Relaxed structures from a DFT study of an O vacancy in a stack of amorphous HfO2 between TaN(001) electrodes

They can include metastable forms and reference structures, such as a clean host or a free molecule. Learned potentials proposed many of the starting structures, and made any amorphous part.

A periodic cell (Hf57N65O113Ta65, net moment 0.4 μB), relaxed in HSE06:
300
Lattice="11.2093 0 0 0 11.2093 0 0.0931 0.4669 27.5963" pbc="T T T"
Ta 8.613 4.009 0.03
Ta 7.05 1.619 0.068
N 10.966 4.535 0.066
Ta 6.361 5.632 0.105
N 8.422 6.278 0.051
Ta 10.518 6.932 0.09
Ta 8.225 8.535 0.05
Ta 1.002 9.339 0.101
Ta 9.777 10.895 0.074
N 0.706 0.263 0.216
Ta 2.986 0.75 0.162
N 9.299 1.943 0.232
Ta 0.347 2.381 0.237
Ta 4.738 3.136 0.194
Ta 1.949 4.79 0.186
Ta 3.572 7.512 0.231
N 5.781 8.058 0.153
Ta 5.372 10.427 0.213
N 7.603 10.653 0.2
N 3.279 9.779 0.269
Ta 1.605 7.224 2.042
N 8.881 4.211 2.116
Ta 3.966 5.489 2.118
N 7.92 8.334 2.052
N 2.705 0.821 2.249
Ta 2.326 2.955 2.16
Ta 6.75 3.687 2.207
N 6.197 5.846 2.227
Ta 8.408 6.272 2.241
Ta 10.107 8.903 2.203
Ta 4.973 1.113 2.289
N 4.518 3.323 2.321
N 10.621 6.726 2.261
N 1.19 9.261 2.341
N 5.538 10.161 2.272
N 9.675 11.163 2.261
Ta 0.621 0.099 2.424
N 7.169 1.451 2.424
Ta 9.203 2.122 2.354
N 0.205 2.334 2.355
N 1.822 5.11 2.403
N 3.699 7.694 2.435
Ta 3.347 9.896 2.445
Ta 7.666 10.461 2.378
Ta 10.942 4.557 2.468
Ta 5.854 8.009 2.467
Ta 7.952 8.46 4.277
Ta 2.822 0.551 4.378
Ta 0.204 2.593 4.444
N 6.811 3.883 4.41
Ta 8.99 4.143 4.38
N 4.18 5.302 4.361
Ta 6.237 6.017 4.41
Ta 10.543 6.611 4.429
N 1.524 7.2 4.401
Ta 5.397 10.111 4.432
N 2.419 2.871 4.493
Ta 4.758 3.172 4.533
Ta 2.047 5.051 4.534
N 10.137 8.788 4.526
Ta 1.05 9.431 4.539
Ta 9.893 10.966 4.468
N 0.714 0.471 4.579
N 4.919 1.02 4.599
Ta 7.028 1.638 4.628
N 9.278 1.904 4.581
N 8.405 6.309 4.568
Ta 3.784 7.491 4.586
N 7.588 10.65 4.606
N 11.118 4.64 4.73
N 3.243 9.635 4.669
N 5.863 8.1 4.754
N 7.983 8.42 6.335
N 2.801 0.822 6.582
N 0.162 2.368 6.646
Ta 6.813 3.575 6.626
N 8.826 4.304 6.577
N 1.855 4.902 6.641
Ta 4.007 5.528 6.638
N 6.263 5.799 6.633
N 10.655 6.727 6.641
Ta 0.76 0.156 6.73
N 7.07 1.309 6.734
N 4.528 3.33 6.685
Ta 1.69 7.045 6.685
N 3.771 7.776 6.715
N 0.966 9.141 6.66
N 5.38 10.183 6.724
N 9.734 11.061 6.662
Ta 9.132 2.081 6.771
Ta 3.104 9.884 6.83
Ta 2.33 2.855 6.866
Ta 8.415 6.433 6.931
Ta 4.908 1.127 6.969
Ta 10.928 4.557 6.954
Ta 5.955 8.013 6.98
Ta 9.992 8.834 6.954
Ta 7.624 10.403 6.967
Ta 7.04 1.666 8.844
Ta 0.322 2.506 8.824
N 6.767 3.758 8.831
Ta 9.028 4.127 8.835
Ta 1.966 5.069 8.804
N 4.104 5.384 8.843
Ta 6.199 5.884 8.835
N 1.577 7.198 8.824
Ta 3.807 7.568 8.837
Ta 1.059 9.426 8.81
N 0.706 0.37 8.899
Ta 2.953 0.711 8.87
Ta 4.658 3.148 8.868
Ta 10.597 6.615 8.854
Ta 5.424 9.996 8.924
Ta 9.802 10.884 8.853
N 9.301 1.914 8.995
N 2.476 2.865 9.143
N 10.231 8.733 9.146
N 3.223 9.722 9.074
N 7.569 10.641 9.109
N 5.077 0.959 9.238
N 11.118 4.586 9.227
N 8.433 6.207 9.196
Ta 8.02 8.395 9.2
N 5.91 7.947 9.313
O 7.256 1.486 10.896
O 1.968 5.074 10.915
O 6.348 5.794 10.905
O 3.656 7.638 10.919
O 1.065 9.449 10.925
O 3.101 0.709 11.03
O 0.23 2.549 11.01
O 9.122 4.006 11.01
O 10.482 6.721 11.01
O 5.144 9.918 11.036
O 4.635 3.135 11.07
O 9.762 11.014 11.067
Hf 9.404 1.926 11.215
Hf 10.397 8.775 11.323
Hf 7.672 10.467 11.255
Hf 2.37 2.914 11.46
Hf 8.304 5.936 11.514
Hf 3.006 9.724 11.489
Hf 5.127 1.102 11.596
Hf 5.708 7.731 11.607
Hf 11.161 4.647 11.726
Hf 2.824 6.332 12.413
O 4.767 6.176 12.744
O 6.383 11.191 12.706
O 7.489 7.381 12.764
Hf 5.356 4.212 12.895
O 2.47 8.267 12.921
O 3.189 4.29 13.047
O 8.703 1.937 13.149
O 7.347 4.463 13.051
O 9.643 5.571 13.083
O 2.039 1.95 13.213
O 1.005 5.762 13.286
O 8.577 10.065 13.298
O 3.314 10.618 13.295
O 5.113 2.207 13.407
O 10.664 8.352 13.391
O 5.287 8.579 13.541
O 10.823 3.478 13.578
Hf 7.492 0.609 14.217
Hf 1.554 3.766 14.157
Hf 8.944 3.82 14.166
Hf 7.179 8.476 14.445
O 0.156 0.598 14.518
Hf 10.845 6.561 14.581
Hf 3.502 8.812 14.591
Hf 10.267 10.014 14.558
Hf 2.326 0.604 14.704
O 5.325 4.344 15.033
O 3.033 6.898 15.057
O 1.717 9.82 15.128
O 6.513 10.22 15.274
O 6.944 2.096 15.388
O 8.995 0.264 15.546
O 4.196 0.518 15.593
O 2.742 2.747 15.579
O 9.416 5.414 15.579
O 6.65 7.11 15.725
O 8.951 8.772 15.667
Hf 4.827 2.443 15.777
O 0.767 5.049 15.755
O 9.387 2.845 16.02
O 0.54 7.607 16.043
Hf 10.79 1.247 16.364
Hf 5.993 5.506 16.544
O 10.811 10.288 16.55
Hf 2.179 6.2 16.735
O 3.705 9.3 16.682
O 1.588 0.794 16.861
Hf 5.446 10.591 16.994
Hf 1.249 9.272 17.08
O 4.142 5.709 17.211
O 5.74 1.41 17.332
Hf 7.788 1.854 17.334
O 0.35 2.997 17.296
O 7.04 3.902 17.282
Hf 10.18 4.529 17.265
Hf 9.021 9.779 17.495
O 7.394 10.924 17.711
O 4.131 3.078 17.898
O 9.605 0.727 17.993
O 2.229 7.681 18.025
Hf 2.089 2.413 18.077
O 5.655 8.897 18.291
O 8.835 5.601 18.437
O 11.268 5.926 18.483
O 10.766 8.75 18.529
O 9.227 3.145 18.612
O 2.261 4.712 18.581
O 6.189 5.804 18.742
O 8.216 8.298 18.661
O 4.327 11.059 18.711
Hf 3.705 8.962 18.864
O 1.896 10.014 18.934
Hf 4.233 5.056 19.239
Hf 4.947 1.633 19.315
O 6.934 2.294 19.318
Hf 7.527 4.299 19.335
Hf 9.73 7.162 19.411
O 0.777 1.662 19.537
O 4.2 7.122 19.606
Hf 6.435 7.718 19.738
Hf 9.995 1.575 19.851
O 3.087 2.195 20.021
Hf 1.278 5.652 20.154
O 10.399 10.811 20.341
Hf 0.777 9.631 20.497
O 5.423 3.936 20.617
O 8.385 0.734 20.758
O 8.01 6.678 20.775
O 1.665 7.655 20.873
O 0.753 3.943 21.002
O 3.192 5.369 21.045
O 10.62 6.014 21.043
O 4.218 9.222 20.962
O 7.079 9.274 21.022
O 5.533 0.857 21.1
O 8.41 3.583 21.065
O 10.233 8.542 21.119
Hf 1.581 1.986 21.465
O 5.619 6.876 21.529
Hf 8.862 10.186 21.661
Hf 7.166 1.905 21.807
O 10.655 2.054 21.794
Hf 3.564 7.418 21.842
O 1.681 10.974 21.756
Hf 10.105 4.183 22.039
Hf 5.593 10.25 22.14
Hf 4.59 4.269 22.567
Hf 7.238 6.904 22.705
O 2.9 3.068 22.752
Hf 10.457 7.318 22.771
O 7.194 11.278 22.873
O 9.168 5.775 23.156
O 8.713 8.453 23.188
O 9.855 11.056 23.202
O 5.864 2.608 23.288
O 2.632 8.683 23.325
O 8.697 2.707 23.414
O 6.496 5.081 23.367
O 3.903 6.039 23.393
O 4.244 11.13 23.445
O 5.929 8.559 23.465
O 1.211 1.355 23.644
O 11.188 3.764 23.662
O 0.777 6.377 23.663
Hf 2.326 10.71 23.803
O 11.202 8.876 23.908
Hf 10.393 1.687 24.035
Hf 7.396 3.761 24.724
Hf 2.263 2.942 24.763
O 4.211 3.789 24.846
Hf 9.57 9.757 24.835
Hf 5.246 1.225 24.917
Hf 1.498 7.899 25.044
Hf 11.083 5.046 25.285
O 3.081 1.214 25.372
Hf 4.196 5.782 25.428
O 7.117 1.902 25.524
Hf 5.83 8.616 25.496
O 9.868 0.488 25.616
O 9.119 4.443 25.597
O 2.015 5.148 25.604
O 6.1 6.571 25.607
O 3.711 7.826 25.628
O 7.833 9.018 25.644
O 1.663 9.901 25.57
O 10.783 6.996 25.694
O 5.504 10.596 25.731
O 0.409 2.86 25.771
N 6.656 4.157 26.716
N 10.347 9.384 26.749
N 5.032 1.672 26.935
N 1.605 7.534 27.37
N 2.646 3.256 27.499
N 4.225 5.769 27.541

A periodic cell (Hf57N65O113Ta65), relaxed in HSE06:
300
Lattice="11.2093 0 0 0 11.2093 0 0.0931 0.4669 27.5963" pbc="T T T"
Ta 7.053 1.596 0.043
Ta 8.606 4.008 0.029
N 10.999 4.508 0.062
Ta 6.353 5.618 0.091
N 8.43 6.27 0.082
Ta 10.543 6.933 0.098
Ta 8.235 8.528 0.065
Ta 1.01 9.318 0.102
Ta 9.791 10.895 0.099
N 0.725 0.26 0.217
Ta 3.014 0.727 0.165
N 9.313 1.933 0.227
Ta 0.359 2.368 0.248
Ta 4.713 3.138 0.154
Ta 1.991 4.821 0.194
Ta 3.574 7.513 0.237
N 5.796 8.044 0.151
Ta 5.391 10.406 0.203
N 7.608 10.63 0.199
N 3.289 9.771 0.272
Ta 2.312 2.933 2.146
N 8.906 4.199 2.105
Ta 3.978 5.484 2.09
Ta 1.59 7.229 2.069
N 7.967 8.314 2.079
Ta 5.004 1.16 2.185
Ta 6.734 3.682 2.197
N 6.192 5.843 2.192
Ta 10.126 8.897 2.189
N 2.744 0.818 2.263
Ta 9.156 2.123 2.323
N 4.521 3.327 2.312
Ta 8.384 6.23 2.267
N 10.605 6.719 2.273
N 1.185 9.263 2.347
N 5.524 10.18 2.289
N 9.679 11.158 2.275
Ta 0.627 0.111 2.434
N 7.146 1.47 2.427
N 0.177 2.336 2.353
N 1.857 5.102 2.44
N 3.708 7.683 2.438
Ta 7.653 10.465 2.406
Ta 10.975 4.55 2.473
Ta 5.878 7.999 2.451
Ta 3.342 9.889 2.464
N 4.197 5.348 4.32
Ta 7.969 8.513 4.293
Ta 2.897 0.572 4.397
N 4.96 1.173 4.405
Ta 0.178 2.599 4.446
N 6.739 3.808 4.388
Ta 8.965 4.155 4.382
Ta 6.258 6.02 4.384
Ta 10.519 6.615 4.44
N 1.521 7.216 4.425
N 9.276 1.899 4.515
N 2.386 2.895 4.489
N 10.142 8.786 4.531
Ta 1.019 9.458 4.548
Ta 5.353 10.227 4.473
Ta 9.893 10.969 4.473
N 0.754 0.481 4.583
Ta 2.083 5.124 4.617
N 8.398 6.325 4.581
Ta 3.78 7.486 4.592
N 7.594 10.66 4.647
Ta 7.081 1.585 4.685
Ta 4.624 3.273 4.653
N 11.128 4.654 4.732
N 5.828 8.152 4.709
N 3.208 9.622 4.665
N 8.02 8.424 6.347
N 2.962 0.831 6.561
N 0.15 2.35 6.625
N 8.79 4.271 6.6
Ta 4.016 5.59 6.619
N 6.273 5.816 6.632
Ta 5.078 1.273 6.676
Ta 9.194 2.099 6.691
Ta 6.742 3.608 6.657
N 1.879 4.875 6.686
N 10.649 6.73 6.665
Ta 1.635 7.059 6.718
N 3.696 7.806 6.746
N 0.987 9.198 6.667
N 5.38 10.258 6.7
N 9.758 11.071 6.682
Ta 0.835 0.232 6.756
N 7.237 1.328 6.817
N 4.454 3.439 6.76
Ta 3.119 9.914 6.807
Ta 2.291 2.785 6.893
Ta 5.953 8.049 6.863
Ta 10.928 4.519 6.975
Ta 8.416 6.431 6.958
Ta 10.028 8.864 6.959
Ta 7.61 10.394 7.021
Ta 2.801 0.741 8.804
Ta 4.707 3.234 8.814
N 6.8 3.829 8.841
Ta 1.988 5.196 8.795
N 4.138 5.481 8.835
Ta 0.992 9.304 8.83
Ta 9.815 11.033 8.847
N 0.657 0.332 8.942
N 4.959 1.049 8.88
Ta 7.017 1.726 8.881
N 9.274 1.964 8.852
Ta 0.212 2.537 8.852
Ta 9.033 4.131 8.916
Ta 6.265 6.015 8.859
Ta 10.55 6.836 8.912
N 1.611 7.257 8.862
Ta 3.962 7.663 8.873
Ta 5.469 10.038 8.906
N 3.207 9.756 9.002
N 2.458 2.96 9.1
N 11.142 4.737 9.219
N 8.45 6.27 9.211
Ta 8.011 8.482 9.215
N 7.6 10.72 9.171
N 10.104 8.927 9.294
N 5.966 8.043 9.693
O 3.041 0.781 10.949
O 6.854 1.456 10.874
O 2.006 5.157 10.899
O 1.08 9.412 10.902
O 0.297 2.541 10.967
O 9.155 4.163 10.96
O 6.418 5.772 10.978
O 3.69 7.714 10.967
O 5.059 10.194 11.005
O 4.629 3.108 11.058
O 10.457 6.835 11.052
O 9.812 11.182 11.07
Hf 2.419 2.974 11.341
Hf 7.793 10.828 11.308
Hf 3.014 9.761 11.442
Hf 8.424 6.004 11.454
Hf 11.151 4.661 11.617
Hf 10.43 9.058 11.601
Hf 5.022 1.044 11.749
Hf 5.753 7.627 11.744
Hf 2.795 6.367 12.426
Hf 10.809 1.279 12.534
O 4.731 6.123 12.762
O 7.535 7.317 12.839
O 6.439 11.197 12.796
Hf 5.35 4.171 12.856
O 2.475 8.321 12.933
O 1.764 1.835 13.036
O 3.181 4.249 13.002
O 9.663 5.463 13.094
O 8.917 1.675 13.241
O 7.311 4.242 13.155
O 8.663 9.987 13.241
O 3.386 10.7 13.238
O 0.991 5.719 13.263
O 10.819 3.301 13.432
O 4.96 2.187 13.469
O 10.661 8.198 13.483
O 5.313 8.558 13.617
Hf 1.554 3.746 14.069
Hf 8.934 3.708 14.133
Hf 7.602 0.462 14.324
Hf 7.281 8.398 14.509
O 0.118 0.809 14.561
Hf 10.823 6.477 14.587
Hf 3.52 8.834 14.573
Hf 10.482 9.949 14.559
Hf 2.358 0.631 14.675
O 5.289 4.3 15.037
O 3.052 6.913 15.036
O 1.645 9.882 15.069
O 2.794 2.655 15.321
O 6.576 10.127 15.334
O 6.972 2.013 15.357
O 4.206 0.42 15.571
O 9.407 5.303 15.567
O 9.078 11.318 15.641
Hf 4.84 2.381 15.703
O 0.81 4.974 15.709
O 9.029 8.689 15.673
O 6.691 7.033 15.753
O 9.398 2.765 16.035
O 0.581 7.561 16.032
Hf 10.829 1.233 16.497
Hf 5.98 5.442 16.541
O 10.923 10.315 16.625
Hf 2.188 6.165 16.701
O 3.597 9.283 16.686
O 1.652 0.896 16.861
Hf 5.446 10.554 17.009
Hf 1.298 9.199 17.076
O 4.126 5.663 17.213
O 5.728 1.374 17.315
O 7.027 3.853 17.287
Hf 10.126 4.483 17.296
Hf 7.776 1.815 17.366
O 0.324 3.003 17.407
Hf 9.057 9.769 17.454
O 7.391 10.897 17.723
O 4.068 3.001 17.873
O 9.582 0.707 18.053
O 2.229 7.598 18.058
Hf 2.065 2.428 18.207
O 5.619 8.844 18.257
O 8.8 5.571 18.45
O 11.237 5.883 18.477
O 10.766 8.712 18.525
O 9.183 3.11 18.627
O 2.252 4.671 18.602
O 8.209 8.29 18.645
O 6.172 5.776 18.739
O 4.332 11.013 18.721
Hf 3.689 8.927 18.889
O 1.886 9.977 18.928
Hf 4.927 1.599 19.306
O 6.902 2.261 19.327
Hf 4.221 5.057 19.254
Hf 7.492 4.268 19.35
Hf 9.709 7.146 19.403
O 0.764 1.594 19.601
O 4.2 7.097 19.619
Hf 6.442 7.701 19.728
Hf 9.97 1.565 19.905
O 3.087 2.169 20.08
Hf 1.254 5.639 20.149
O 10.382 10.796 20.37
Hf 0.76 9.616 20.496
O 5.415 3.932 20.614
O 8.364 0.712 20.781
O 7.998 6.669 20.771
O 1.653 7.643 20.873
O 0.731 3.919 20.994
O 10.605 6 21.044
O 4.192 9.205 20.965
O 7.063 9.266 21.011
O 5.513 0.835 21.099
O 8.407 3.545 21.061
O 3.169 5.353 21.051
O 10.221 8.523 21.114
Hf 1.562 1.96 21.524
O 5.612 6.872 21.525
Hf 8.851 10.159 21.675
Hf 7.138 1.881 21.822
O 10.644 2.037 21.833
Hf 3.549 7.397 21.849
O 1.665 10.95 21.773
Hf 10.087 4.175 22.05
Hf 5.575 10.23 22.139
Hf 4.572 4.248 22.576
Hf 7.221 6.892 22.708
O 2.882 3.058 22.788
Hf 10.44 7.307 22.771
O 7.157 11.271 22.895
O 9.14 5.769 23.148
O 8.701 8.448 23.184
O 9.828 11.05 23.215
O 5.837 2.594 23.286
O 2.623 8.655 23.331
O 8.682 2.699 23.417
O 6.482 5.062 23.355
O 3.898 6.025 23.389
O 4.231 11.103 23.444
O 5.926 8.543 23.464
O 1.202 1.335 23.671
O 11.162 3.759 23.668
O 0.755 6.359 23.659
Hf 2.317 10.684 23.815
O 11.196 8.861 23.91
Hf 10.379 1.684 24.055
Hf 7.395 3.764 24.723
Hf 2.276 2.911 24.815
Hf 9.571 9.75 24.846
Hf 5.261 1.193 24.907
O 4.21 3.787 24.866
Hf 1.494 7.87 25.045
Hf 11.091 5.036 25.297
O 3.094 1.177 25.37
Hf 4.19 5.783 25.424
O 7.126 1.89 25.508
Hf 5.841 8.597 25.498
O 9.872 0.478 25.63
O 9.121 4.444 25.595
O 2.022 5.208 25.605
O 6.114 6.556 25.588
O 3.724 7.831 25.631
O 1.661 9.875 25.575
O 10.78 6.989 25.705
O 7.845 8.996 25.654
O 5.523 10.575 25.72
O 0.406 2.861 25.771
N 6.662 4.141 26.704
N 10.347 9.381 26.757
N 5.043 1.65 26.923
N 2.618 3.244 27.435
N 1.613 7.525 27.38
N 4.236 5.772 27.526
